Relaxed structures: amorphous Ge30Se40S30

A learned potential made each cell by melting and quenching, and DFT then relaxed it at 0 K.

A cell of the glass, with its volume free (30 Ge, 30 S and 40 Se atoms), relaxed in r2SCAN+rVV10:
100
Lattice="14.3139 0 0 0 14.3139 0 0 0 14.3139" pbc="T T T"
Ge 13.404 9.999 0.084
Ge 11.253 7.273 0.192
Se 9.603 8.947 0.483
Se 5.995 3.524 0.736
S 13.336 7.85 0.741
Se 8.512 1.092 0.761
Se 2.466 2.363 0.826
S 3.831 6.771 1.22
S 9.203 4.863 1.454
S 11.204 5.421 1.494
Ge 4.854 11.376 1.648
S 12.573 11.313 1.673
Ge 0.331 2.519 1.843
Se 6.359 9.555 1.886
Ge 10.645 10.251 2.14
Ge 5.161 5.254 2.16
Ge 9.152 2.746 2.324
Se 13.981 0.288 2.544
Ge 4.379 8.473 2.622
Se 2.909 10.342 2.577
Se 9.092 11.975 2.616
Se 5.536 13.454 2.566
S 6.811 6.4 3.196
Se 14.195 4.308 3.32
Se 11.15 2.179 3.463
Se 3.982 3.845 3.698
Se 7.312 2.684 3.838
S 11.148 8.966 3.882
Ge 1.948 4.914 4.326
Se 1.845 7.314 4.43
Ge 7.61 4.889 4.649
Ge 8.632 11.275 4.833
Ge 0.394 14.219 4.781
S 9.764 5.421 4.921
Se 4.107 7.679 4.869
Se 5.41 13.191 4.907
S 1.115 12.106 5.026
S 2.104 1.334 5.056
Se 9.278 8.972 5.05
Ge 10.595 3.401 5.433
Se 6.317 11.118 5.401
S 9.805 12.831 5.962
S 13.095 14.073 6.343
S 1.73 4.601 6.535
S 12.363 10.382 6.497
Se 12.554 3.753 6.709
Se 6.521 5.133 6.739
Ge 13.904 11.99 6.661
Se 9.139 2.126 6.778
Ge 2.009 2.435 7.009
S 14.078 7.454 7.663
Ge 8.226 3.97 7.925
Ge 9.151 12.234 7.992
Se 8.402 9.961 8.132
Se 4.017 2.266 8.259
Se 3.24 7.55 8.31
Ge 13.245 9.44 8.315
S 0.603 1.638 8.559
S 7.227 13.223 8.557
Ge 11.493 3.983 8.845
S 9.755 5.39 8.756
Se 0.431 11.256 8.778
Se 4.595 10.895 9.141
S 7.137 2.835 9.48
Ge 6.899 11.215 9.502
Se 2.527 5.731 9.601
Ge 0.237 6.439 9.598
S 11.466 8.923 9.562
Se 10.754 12.728 9.683
Ge 2.424 1.581 9.873
Ge 4.553 8.684 9.92
Se 10.999 1.956 10.04
S 6.632 7.828 10.055
Se 13.191 4.642 10.346
S 3.139 13.849 10.344
Ge 8.789 2.284 10.874
Se 0.338 7.883 11.462
Ge 12.366 8.443 11.529
S 2.306 3.031 11.587
Ge 9.249 12.874 11.551
S 5.368 4.841 11.679
Se 7.794 10.992 11.723
Se 7.726 0.351 11.759
Se 1.521 11.021 11.832
Ge 5.807 7 11.97
Se 3.94 8.41 12.198
Ge 2.095 13.271 12.237
S 11.04 6.83 12.323
S 0.236 0.129 12.588
Se 9.126 3.893 12.565
S 12.233 10.411 12.557
Ge 1.074 2.101 13.219
Ge 6.977 4.661 13.218
S 10.558 12.953 13.441
S 7.227 6.845 13.672
Se 4.918 12.056 13.675
Se 10.587 0.754 13.928
S 3.411 13.664 14.007
Se 1.431 10.427 14.105
Se 13.443 3.118 14.154

A cell of the glass, with its volume free (30 Ge, 30 S and 40 Se atoms), relaxed in r2SCAN+rVV10:
100
Lattice="14.6194 0 0 0 14.6194 0 0 0 14.6194" pbc="T T T"
S 3.442 9.259 0.249
Se 11.056 8.183 0.487
Ge 11.871 10.393 0.512
Se 14.255 10.252 0.627
Ge 5.518 8.919 1.134
Ge 4.097 3.317 1.197
Ge 8.023 6.968 1.352
Se 6.39 3.262 1.825
Se 2.257 12.661 1.764
Ge 12.064 3.213 1.869
Se 13.317 13.902 1.88
Se 14.412 2.69 2.032
Se 3.024 5.255 1.983
S 11.214 5.275 2.061
Ge 3.235 10.541 2.053
Se 2.961 1.465 2.228
Ge 0.048 11.966 2.152
Se 5.671 6.889 2.256
Se 10.696 11.232 2.386
S 5.39 10.807 2.459
S 14.602 6.485 2.652
Ge 10.436 8.874 2.72
S 4.66 0.191 2.826
Ge 0.973 4.524 2.953
S 10.918 1.911 3.322
S 8.498 8.175 3.354
S 2.043 9.232 3.475
Ge 12.604 6.15 3.583
Ge 5.883 1.861 3.658
Ge 13.185 13.533 4.212
Se 12.127 8.328 4.315
S 14.276 11.59 4.33
Se 7.425 11.917 4.698
S 7.585 0.968 4.81
S 8.833 4.366 4.919
Ge 10.804 3.274 5.096
Se 11.002 13.463 5.137
S 1.397 4.222 5.205
Se 4.754 2.981 5.429
Se 12.718 4.626 5.402
Ge 2.948 9.792 5.414
Se 14.138 0.631 5.53
S 3.528 11.974 5.627
S 2.372 5.907 5.669
S 5.031 8.937 5.661
Ge 5.536 11.067 5.799
Se 0.65 7.402 6.071
Ge 6.389 1.717 6.551
Ge 12.112 0.26 6.698
Se 9.959 10.213 6.919
Ge 8.368 11.893 6.867
Ge 8.273 4.627 7.057
S 6.571 6.042 7.106
S 1.704 8.977 7.113
Se 10.916 2.194 7.234
S 5.081 0.162 7.555
S 8.619 13.876 7.884
Se 10.222 5.62 7.965
S 6.403 11.283 8.005
S 7.53 2.755 8.155
Se 12.344 13.437 8.542
Ge 6.537 13.539 8.655
Se 12.213 8.763 8.97
Se 1.417 1.003 9.106
Ge 5.817 5.66 9.187
S 4.521 7.467 9.206
Ge 10.077 9.721 9.252
Se 4.5 3.684 9.611
Se 3.008 12.272 9.561
Ge 9.308 6.37 10.007
S 8.435 8.417 9.959
S 14.454 6.297 10.07
Se 14.219 2.054 10.163
S 9.743 11.648 10.363
Ge 12.991 0.047 10.476
S 2.715 4.567 10.548
Se 7.498 5.116 10.788
Ge 12.642 7.379 10.818
Ge 1.768 13.948 10.75
Se 6.467 13.578 10.984
Ge 4.262 8.197 11.303
Ge 4.617 12.057 11.289
S 2.18 8.984 11.397
Se 10.92 0.454 11.622
Se 5.768 10.033 11.572
Se 14.345 13.06 11.59
Se 10.889 6.115 11.741
Ge 0.775 7.307 11.852
S 13.592 8.451 12.525
Se 9.422 11.084 12.45
Se 3.102 0.061 12.591
Ge 3.278 5.046 12.679
Se 4.99 6.67 12.943
Se 11.594 11.747 13.209
S 3.639 12.628 13.205
S 4.106 3.176 13.567
Se 1.247 5.818 13.607
Se 11.44 0.458 13.883
Se 11.335 2.86 14.266
Se 7.418 8.927 14.439

A cell of the glass, with its volume free (30 Ge, 30 S and 40 Se atoms), relaxed in r2SCAN+rVV10:
100
Lattice="14.7937 0 0 0 14.7937 0 0 0 14.7937" pbc="T T T"
S 7.945 13.77 0.065
Ge 12.541 12.626 0.186
Ge 1.841 8.134 0.268
S 14.529 7.483 0.552
Ge 4.036 10.121 0.891
Ge 9.011 11.979 0.907
S 10.794 1.176 1.018
S 6.136 5.605 1.136
Se 14.356 13.794 1.18
Ge 10.58 3.377 1.311
Ge 8.33 5.336 1.424
S 4.467 12.213 1.576
Ge 6.583 7.73 1.719
Se 12.782 4.189 1.854
Se 8.937 7.574 1.893
Se 11.024 12.501 1.992
Se 3.023 8.464 2.285
Se 7.982 10.93 2.779
Se 8.986 3.716 3.032
Ge 6.076 12.274 3.138
Se 12.196 5.946 3.258
Se 1.723 11.517 3.364
Ge 14.553 12.827 3.363
Se 6.532 14.59 3.369
S 5.877 8.197 3.851
S 13.171 11.262 4.208
S 2.6 5.901 4.501
Se 11.903 2.424 4.592
S 0.004 8.115 4.601
S 6.416 6.405 4.656
Ge 0.333 10.305 4.837
Se 14.64 14.663 4.881
Se 5.13 3.133 4.998
Ge 11.614 4.703 5.224
Ge 4.554 5.378 5.428
Se 5.547 11.73 5.394
Ge 5.892 14.093 5.615
S 8.413 1.707 5.714
Ge 1.784 7.507 5.841
Se 9.504 5.381 6.041
S 3.055 9.329 6.088
S 10.992 14.096 6.178
Ge 10.58 1.49 6.28
Se 3.703 14.713 6.299
Ge 13.177 13.976 6.608
Ge 4.055 2.182 6.894
Se 13.199 5.09 6.932
Se 1.368 10.514 6.989
Se 1.86 3.072 7.137
Se 7.234 8.529 7.096
Se 7.43 0.335 7.153
Se 13.348 11.78 7.525
S 4.512 5.908 7.575
S 9.02 11.89 7.897
Se 1.02 6.879 8.012
Ge 9.851 6.539 8.094
S 10.762 8.606 8.092
Ge 2.531 5.095 8.224
S 13.909 0.519 8.251
S 10.649 2.295 8.379
Ge 8.83 9.708 8.376
S 5.306 2.583 8.71
Ge 12.061 4.007 8.695
Se 7.559 6.79 8.651
S 5.773 12.995 9.072
Ge 7.742 12.13 9.71
S 10.79 5.47 9.817
Ge 13.157 12.491 9.787
S 12.669 14.677 9.757
S 2.389 0.836 9.862
Se 13.948 3.565 10.093
Ge 3.749 2.608 10.312
Se 2.665 4.71 10.534
Se 7.786 9.903 10.517
S 11.467 11.4 10.76
Se 13.231 8.333 10.955
S 0.024 11.807 11.139
Ge 5.192 13.736 11.133
S 8.628 13.562 11.223
Se 2.887 14.172 11.442
Se 6.51 0.86 11.721
Se 0.571 7.655 11.681
Ge 13.169 10.494 11.911
Se 10.808 2.363 12.154
Ge 12.894 3.492 12.206
Se 4.807 2.355 12.399
Se 5.562 11.859 12.568
Ge 7.799 12.499 13.028
S 12.507 5.506 13.12
S 11.853 13.783 13.198
Ge 14.568 6.254 13.447
Se 2.908 6.431 13.693
Se 9.184 10.709 13.706
Se 14.03 2.113 13.783
Ge 11.865 1.109 13.871
S 1.419 4.796 13.913
Se 2.356 10.214 14.005
Se 12.989 10.401 14.274
S 9.449 4.469 14.492
Se 5.954 9.131 14.725

A cell of the glass, with its volume free (30 Ge, 30 S and 40 Se atoms), relaxed in r2SCAN+rVV10:
100
Lattice="14.445 0 0 0 14.445 0 0 0 14.445" pbc="T T T"
Ge 13.654 10.181 0.013
S 4.352 8.491 0.066
Se 13.543 12.562 0.067
Se 3.008 2.46 0.153
Se 0.814 5.948 0.392
Se 14.24 2.11 0.682
Se 5.063 3.49 0.731
Se 8.12 7.651 0.868
Ge 8.925 2.908 0.995
S 11.146 2.696 1.209
Se 8.132 0.716 1.403
S 4.55 14.144 1.422
Ge 5.966 8.433 1.598
S 2.562 5.716 1.689
S 14.118 8.874 1.75
Se 2.332 11.751 1.66
Ge 5.894 1.493 1.849
Se 10.703 13.886 1.811
Ge 1.635 2.378 2.202
Se 6.286 10.598 2.504
S 9.417 12.29 2.452
S 7.703 4.006 2.556
Ge 7.661 6.255 2.724
Se 11.335 5.572 2.784
Ge 1.152 10.108 2.893
S 5.499 6.781 3.034
Ge 4.049 10.986 3.16
Se 2.008 4.4 3.386
Ge 3.945 14.443 3.555
Se 1.634 0.59 3.72
Se 3.019 8.925 3.731
S 5.335 1.657 4.05
Se 8.319 12.981 4.3
Se 9.819 2.246 4.393
S 0.059 6.943 4.44
Ge 11.433 3.996 4.58
Ge 10.62 6.855 4.636
S 12.4 13.472 4.629
S 8.397 7.054 4.669
S 11.34 8.937 4.799
Se 14.39 10.866 4.789
Se 13.335 2.66 4.975
Se 4.174 12.551 4.958
Ge 11.616 1.001 5.282
Ge 13.49 8.732 5.366
Se 8.403 11.027 5.597
S 11.196 5.455 6.276
S 3.202 7.044 6.346
Ge 0.99 6.692 6.475
S 4.762 3.763 6.896
Ge 12.51 13.089 6.878
S 1.137 4.634 7.387
Se 10.996 0.359 7.486
S 11.746 11.057 7.459
Se 14.029 8.226 7.62
Se 9.564 11.402 7.593
Ge 3.286 5.247 7.658
Se 0.363 12.925 7.65
Se 8.401 2.852 7.795
S 6.121 0.17 8.031
Se 7.153 6.362 8.23
Ge 6.464 4.121 8.335
S 4.985 9.14 8.392
S 3.558 12.19 8.746
Se 2.712 1.318 8.822
S 13.641 1.633 9.033
Ge 4.378 14.183 9.327
Ge 0.755 0.078 9.351
Ge 7.28 1.518 9.397
Ge 5.464 7.31 9.575
Se 11.879 4.388 9.802
Ge 4.999 10.852 9.796
Se 3.621 5.866 9.931
Se 7.221 11.573 9.91
Se 10.271 8.828 10.194
S 5.984 3.127 10.291
S 12.782 11.522 10.789
S 8.507 0.422 10.9
Ge 13.331 2.849 10.85
Se 13.711 7.686 11.169
Ge 11.983 6.106 11.409
Se 1.01 3.692 11.5
S 9.953 7.077 11.511
Ge 12.149 9.492 11.498
Ge 6.963 13.33 11.479
S 4.924 14.267 11.498
Se 1.15 13.951 11.635
Se 6.516 7.41 11.672
S 4.084 10.519 11.791
Ge 14.346 12.074 12.312
S 12.217 1.713 12.421
Ge 5.594 9.269 12.82
Se 0.983 10.024 12.87
Se 8.874 3.754 13.208
Se 7.705 10.308 13.283
Ge 11.197 3.381 13.529
S 12.396 5.262 13.462
Se 7.326 12.56 13.729
Se 11.54 9.353 13.792
Ge 0.953 3.772 13.857

A cell of the glass, with its volume free (30 Ge, 30 S and 40 Se atoms), relaxed in r2SCAN+rVV10:
100
Lattice="14.5097 0 0 0 14.5097 0 0 0 14.5097" pbc="T T T"
Se 10.996 2.222 0.048
Ge 4.34 5.947 0.005
S 5.636 13.169 0.52
S 3.372 4.078 0.72
Ge 8.725 2.499 0.755
Ge 7.001 10.311 0.754
Se 8.314 4.838 1.083
Se 11.165 9.893 1.103
Ge 6.32 0.68 1.186
Se 4.694 10.026 1.231
Ge 2.485 0.602 1.515
Se 12.992 7.034 1.855
Se 2.166 12.775 1.944
S 14.469 12.767 1.905
Se 5.552 6.468 1.97
Se 1.982 8.342 2.348
Se 8.23 1 2.544
Se 4.498 1.301 2.581
Se 0.8 1.795 2.714
Se 12.816 9.222 2.772
Se 7.857 10.577 2.924
Se 11.209 3.875 3.07
Ge 9.135 5.01 3.282
Se 11.698 14.483 3.335
Ge 3.898 7.34 3.373
Ge 5.54 10.323 3.439
Ge 14.074 14.381 3.4
Se 9.56 7.304 3.729
Se 0.868 8.749 4.387
Ge 11.366 2.008 4.505
Se 4.714 12.283 4.472
S 7.521 4.255 4.621
Se 3.087 5.533 4.658
S 5.012 8.635 4.804
S 13.305 2.712 5.312
S 0.217 13.687 5.447
Ge 1.576 6.926 5.784
Se 8.585 11.769 5.757
S 9.731 1.6 5.943
Ge 9.728 7.253 6.1
Ge 6.329 12.447 6.192
S 6.033 0.161 6.292
Ge 8.747 3.573 6.337
Ge 14.191 1.058 6.509
S 11.448 8.672 6.543
Se 14.303 5.64 6.652
S 1.648 2.036 6.939
Se 10.403 5.149 6.996
S 7.83 8.002 7.031
Se 2.493 8.383 7.402
Ge 8.106 10.184 7.467
Ge 1.025 3.979 7.857
S 12.541 0.83 8.004
Se 7.261 3.202 8.132
Se 5.973 11.025 8.084
Ge 6.933 0.842 8.206
S 3.084 4.685 8.313
Ge 11.232 9.106 8.733
Se 12.564 13.245 8.698
Se 8.789 14.001 8.685
Ge 2.647 6.744 9.057
S 9.513 10.462 9.178
Se 2.06 13.01 9.183
S 13.089 10.219 9.409
S 14.272 3.464 9.634
S 11.367 7.186 9.861
Se 5.447 0.956 10.103
S 4.503 7.183 10.171
S 1.106 0.129 10.297
Se 0.75 6.891 10.442
Se 3.375 11.918 10.744
Ge 13.548 13.854 10.784
S 8.193 7.348 10.99
Ge 8.498 14.49 10.98
Ge 0.876 4.632 11.177
Se 1.985 9.998 11.153
S 9.191 2.099 11.261
S 6.369 13.938 11.408
S 2.946 3.822 11.512
Ge 12.767 10.335 11.645
S 12.886 1.276 11.728
Ge 10.243 7.808 11.678
Ge 3.646 8.445 11.795
Se 5.562 9.706 12.316
Se 10.479 10.109 12.271
S 13.644 12.258 12.362
Se 10.055 13.385 12.359
Ge 10.792 1.121 12.494
Ge 6.93 7.816 12.769
Se 6.049 5.617 12.93
Se 13.949 8.791 13.005
Se 14.499 4.24 13.33
S 10.862 6.568 13.413
Ge 2.176 3.269 13.532
Se 2.33 0.906 13.675
Se 2.651 7.392 13.701
S 7.018 1.891 13.936
S 7.231 12.26 14.092
Ge 12.151 8.104 14.423
S 8.157 8.546 14.474

A cell of the glass, with its volume free (30 Ge, 30 S and 40 Se atoms), relaxed in r2SCAN+rVV10:
100
Lattice="14.4896 0 0 0 14.4896 0 0 0 14.4896" pbc="T T T"
Ge 6.467 2.303 0.187
S 2.43 2.275 0.362
S 11.019 11.021 0.55
Ge 0.234 12.184 1.033
Se 8.147 13.994 1.026
Se 8.638 2.956 1.059
Ge 9.654 9.367 1.103
S 1.94 13.587 1.124
Se 14.177 4.944 1.248
S 1.643 8.02 1.222
Ge 3.215 6.414 1.565
Se 5.204 7.649 1.745
Se 11.023 7.553 1.829
S 13.03 13.394 1.943
Se 5.37 2.324 2.336
Ge 11.526 11.863 2.527
S 8.066 10.081 2.551
Ge 7.59 1.663 2.709
Ge 2.136 9.588 2.679
S 0.242 10.751 2.71
Se 3.998 11.084 2.712
Ge 8.137 12.287 2.8
Se 3.093 4.718 3.103
Se 7.839 6.228 3.09
S 10.032 13.273 3.43
Se 10.875 4.379 3.49
Ge 5.794 7.005 3.96
Ge 11.642 8.332 3.97
S 6.448 12.896 4.093
S 13.642 7.392 4.34
S 11.725 10.529 4.311
Ge 9.437 5.84 4.75
Se 8.299 1.285 4.874
S 0.082 3.727 4.898
Se 2.33 8.765 4.892
Ge 4.297 10.073 4.853
Ge 10.011 2.959 5.162
S 6.104 8.843 5.199
Se 4.689 5.46 5.381
S 10.31 7.695 5.65
Se 1.295 5.234 5.968
Se 11.666 1.582 6.068
S 8.489 10.517 6.056
Ge 6.846 12.023 6.154
S 8.934 4.459 6.432
Ge 13.815 6.482 6.389
S 2.727 1.967 6.633
Ge 13.281 3.214 6.649
Se 4.612 11.528 6.742
S 11.546 12.81 6.652
Se 14.192 10.201 7.071
S 12.24 5.138 7.21
Se 6.223 5.989 7.325
Ge 9.666 11.857 7.393
S 1.389 0.852 7.625
Se 7.929 13.459 7.716
S 2.991 7.765 7.892
Se 3.959 3.209 8.023
Ge 12.568 11.571 8.208
Se 13.879 8.187 8.256
Se 14.4 2.282 8.547
Ge 4.778 6.883 8.962
Se 10.648 10.521 9.107
S 10.596 0.562 9.342
S 0.668 5.338 9.412
Ge 1.523 7.291 9.463
Se 13.813 12.939 9.658
Se 6.947 1.527 9.812
Ge 2.554 3.843 9.982
Se 2.366 11.356 9.981
Se 5.591 8.779 10.26
Se 8.749 4.85 10.417
S 4.241 5.417 10.537
Ge 12.099 14.186 10.741
Ge 8.842 0.457 10.755
Ge 3.537 9.596 11.094
Se 11.44 7.247 11.239
Ge 7.634 3.058 11.503
S 1.884 8.106 11.478
Se 8.838 12.699 11.515
S 13.26 1.413 11.646
Se 2.346 14.383 11.991
Ge 2.064 12.045 12.248
Ge 9.957 5.717 12.281
S 0.273 4.169 12.404
S 9.178 1.78 12.518
Se 10.93 13.074 12.514
Se 5.812 3.721 12.924
Se 12.874 7.556 13.065
Se 3.851 10.74 13.172
Se 14.439 11.417 13.277
S 11.225 4.202 13.358
Se 8.579 8.847 13.544
Ge 13.185 5.246 13.596
Se 13.389 0.859 13.772
Se 8.291 6.562 13.817
Ge 1.294 0.548 14.004
S 3.144 5.563 13.976
Se 6.289 14.417 14.126
Ge 1.43 4.185 14.295
